Relaxed surfaces of Mn4Co8Ga3Sc (Pm-3m)

Miller indices refer to the conventional cell with roughly a = 5.8 Å. A slab's termination, or an adsorbate's site, needn't be the most stable one. Unless it was free, the lattice is the bulk crystal's, which may come from another functional.

A (110) slab (24 Co, 9 Ga, 12 Mn and 3 Sc atoms, net moment 65.3 μB), relaxed in r2SCAN with the first 16 atoms held:
48
Lattice="5.7662 0 0 0 8.1546 0 0 0 25.126" pbc="T T F"
Co 1.418 4.077 11.527
Co 4.348 4.077 11.527
Co 1.418 0 11.593
Co 4.348 0 11.593
Ga 0 2.039 11.56
Mn 2.883 2.039 11.56
Ga 0 6.116 11.56
Mn 2.883 6.116 11.56
Mn 0 0 13.599
Ga 2.883 0 13.599
Co 1.418 2.006 13.599
Co 4.348 2.006 13.599
Mn 0 4.077 13.599
Sc 2.883 4.077 13.599
Co 1.418 6.149 13.599
Co 4.348 6.149 13.599
Co 1.396 0 7.378
Co 4.371 0 7.378
Mn 2.883 2.092 7.529
Co 1.382 4.077 7.466
Co 4.384 4.077 7.466
Mn 2.883 6.063 7.529
Ga 0 2.027 7.55
Ga 0 6.127 7.55
Mn 0 0 9.501
Sc 2.883 0 9.474
Co 1.432 2.077 9.537
Co 4.335 2.077 9.537
Mn 0 4.077 9.491
Ga 2.883 4.077 9.513
Co 1.432 6.078 9.537
Co 4.335 6.078 9.537
Co 1.484 0 15.64
Co 4.282 0 15.64
Ga 0 2.017 15.603
Ga 0 6.138 15.603
Mn 2.883 2.025 15.656
Co 1.404 4.077 15.659
Co 4.362 4.077 15.659
Mn 2.883 6.129 15.656
Mn 0 0 17.518
Ga 2.883 4.077 17.618
Co 1.416 2.067 17.663
Co 4.35 2.067 17.663
Mn 0 4.077 17.656
Co 1.416 6.088 17.663
Co 4.35 6.088 17.663
Sc 2.883 0 17.943

A (100) slab (16 Co, 6 Ga, 8 Mn and 2 Sc atoms, net moment 44.5 μB), relaxed in r2SCAN with the first 16 atoms held:
32
Lattice="5.7662 0 0 0 5.7662 0 0 0 24.9676" pbc="T T F"
Mn 0 0 10.333
Ga 2.883 0 10.333
Ga 0 2.883 10.333
Mn 2.883 2.883 10.333
Co 1.418 1.418 11.751
Co 4.348 1.418 11.751
Co 1.418 4.348 11.751
Co 4.348 4.348 11.751
Ga 0 0 13.216
Mn 2.883 0 13.216
Mn 0 2.883 13.216
Sc 2.883 2.883 13.216
Co 1.418 1.418 14.681
Co 4.348 1.418 14.681
Co 1.418 4.348 14.681
Co 4.348 4.348 14.681
Sc 2.883 2.883 7.284
Mn 2.883 0 7.546
Mn 0 2.883 7.546
Ga 0 0 7.588
Co 1.461 1.461 8.858
Co 4.305 1.461 8.858
Co 1.461 4.305 8.858
Co 4.305 4.305 8.858
Mn 0 0 16.113
Ga 2.883 0 16.099
Ga 0 2.883 16.099
Mn 2.883 2.883 16.091
Co 1.45 1.45 17.635
Co 4.317 1.45 17.635
Co 1.45 4.317 17.635
Co 4.317 4.317 17.635

A (210) slab (32 Co, 12 Ga, 16 Mn and 4 Sc atoms, net moment 90.6 μB), relaxed in r2SCAN with the first 28 atoms held:
64
Lattice="5.7662 0 0 0 12.8935 0 0 0 25.2148" pbc="T T F"
Co 1.418 4.482 10.663
Co 4.348 4.482 10.663
Co 1.418 10.949 10.704
Co 4.348 10.949 10.704
Ga 0 0 11.318
Mn 2.883 0 11.318
Mn 0 6.447 11.318
Sc 2.883 6.447 11.318
Co 1.418 1.944 11.932
Co 4.348 1.944 11.932
Co 1.418 8.412 11.973
Co 4.348 8.412 11.973
Ga 0 3.868 12.607
Mn 2.883 3.868 12.607
Mn 0 10.315 12.607
Ga 2.883 10.315 12.607
Co 1.418 12.218 13.242
Co 4.348 12.218 13.242
Co 1.418 5.792 13.283
Co 4.348 5.792 13.283
Mn 0 1.289 13.897
Sc 2.883 1.289 13.897
Ga 0 7.736 13.897
Mn 2.883 7.736 13.897
Co 1.418 9.681 14.51
Co 4.348 9.681 14.51
Co 1.418 3.254 14.552
Co 4.348 3.254 14.552
Mn 2.883 1.422 7.55
Ga 0 1.249 7.617
Co 1.358 3.235 8.125
Co 4.408 3.235 8.125
Co 1.389 9.247 8.132
Co 4.377 9.247 8.132
Sc 2.883 11.503 8.549
Mn 2.883 5.131 8.757
Ga 0 5.203 8.804
Mn 0 11.498 8.77
Co 1.4 7.201 9.277
Co 4.367 7.201 9.277
Co 1.463 0.593 9.386
Co 4.303 0.593 9.386
Mn 0 2.558 10.027
Ga 2.883 2.57 10.038
Ga 0 9.05 10.147
Mn 2.883 9.056 10.092
Ga 2.883 5.119 15.042
Ga 0 11.644 15.149
Mn 0 5.118 15.164
Mn 2.883 11.567 15.191
Co 1.39 0.71 15.883
Co 4.376 0.71 15.883
Co 1.455 6.958 15.881
Co 4.312 6.958 15.881
Mn 0 9.006 16.361
Ga 0 2.7 16.483
Mn 2.883 2.675 16.532
Sc 2.883 8.942 16.702
Co 1.563 4.866 17.055
Co 4.203 4.866 17.055
Co 1.36 11.028 17.124
Co 4.406 11.028 17.124
Ga 2.883 12.863 17.569
Mn 0 0.145 17.783

A (310) slab (48 Co, 18 Ga, 24 Mn and 6 Sc atoms, net moment 137.7 μB), relaxed in r2SCAN with the first 32 atoms held:
96
Lattice="5.7662 0 0 0 18.2342 0 0 0 24.9728" pbc="T T F"
Mn 0 1.823 11.126
Ga 2.883 1.823 11.126
Co 1.418 6.397 11.097
Co 4.348 6.397 11.097
Mn 0 10.941 11.126
Sc 2.883 10.941 11.126
Co 1.418 15.484 11.155
Co 4.348 15.484 11.155
Co 1.418 3.618 12.023
Co 4.348 3.618 12.023
Ga 0 8.205 12.038
Mn 2.883 8.205 12.038
Ga 0 17.322 12.038
Mn 2.883 17.322 12.038
Co 1.418 12.793 12.053
Co 4.348 12.793 12.053
Co 1.418 0.926 12.92
Co 4.348 0.926 12.92
Mn 0 5.47 12.95
Sc 2.883 5.47 12.95
Mn 0 14.587 12.95
Ga 2.883 14.587 12.95
Co 1.418 10.014 12.979
Co 4.348 10.014 12.979
Co 1.418 16.381 13.847
Co 4.348 16.381 13.847
Ga 0 2.735 13.861
Mn 2.883 2.735 13.861
Co 1.418 7.323 13.876
Co 4.348 7.323 13.876
Ga 0 11.852 13.861
Mn 2.883 11.852 13.861
Sc 2.883 3.707 7.308
Mn 0 12.716 7.389
Co 1.579 7.847 7.495
Co 4.187 7.847 7.495
Co 1.325 17.06 7.46
Co 4.441 17.06 7.46
Mn 0 3.74 7.609
Ga 2.883 12.868 7.643
Co 1.356 14.678 8.25
Co 4.41 14.678 8.25
Co 1.494 5.597 8.346
Co 4.272 5.597 8.346
Ga 0 9.958 8.35
Mn 2.883 9.955 8.319
Ga 0 0.926 8.375
Mn 2.883 0.878 8.378
Co 1.472 2.74 9.236
Co 4.295 2.74 9.236
Co 1.399 11.825 9.203
Co 4.367 11.825 9.203
Mn 0 7.326 9.33
Sc 2.883 16.412 9.306
Mn 0 16.439 9.403
Ga 2.883 7.318 9.468
Co 1.425 0.044 10.22
Co 4.341 0.044 10.22
Ga 0 4.545 10.239
Mn 2.883 4.535 10.205
Co 1.417 9.11 10.182
Co 4.35 9.11 10.182
Ga 0 13.653 10.213
Mn 2.883 13.68 10.232
Co 1.431 4.522 14.829
Co 4.335 4.522 14.829
Mn 0 9.124 14.787
Ga 2.883 9.1 14.775
Co 1.461 13.636 14.793
Co 4.305 13.636 14.793
Mn 0 18.224 14.763
Sc 2.883 18.23 14.823
Ga 0 6.328 15.514
Ga 0 15.462 15.549
Mn 2.883 15.456 15.618
Mn 2.883 6.402 15.656
Co 1.471 10.953 15.718
Co 4.295 10.953 15.718
Co 1.434 1.909 15.761
Co 4.332 1.909 15.761
Ga 2.883 3.727 16.637
Mn 0 12.834 16.594
Mn 0 3.737 16.718
Co 1.292 8.057 16.668
Co 4.474 8.057 16.668
Co 1.407 17.17 16.723
Co 4.36 17.17 16.723
Sc 2.883 12.793 16.84
Ga 0 0.834 17.328
Mn 2.883 9.807 17.421
Ga 0 10.053 17.36
Mn 2.883 0.91 17.523
Co 1.335 5.803 17.481
Co 4.431 5.803 17.481
Co 1.373 14.988 17.53
Co 4.394 14.988 17.53
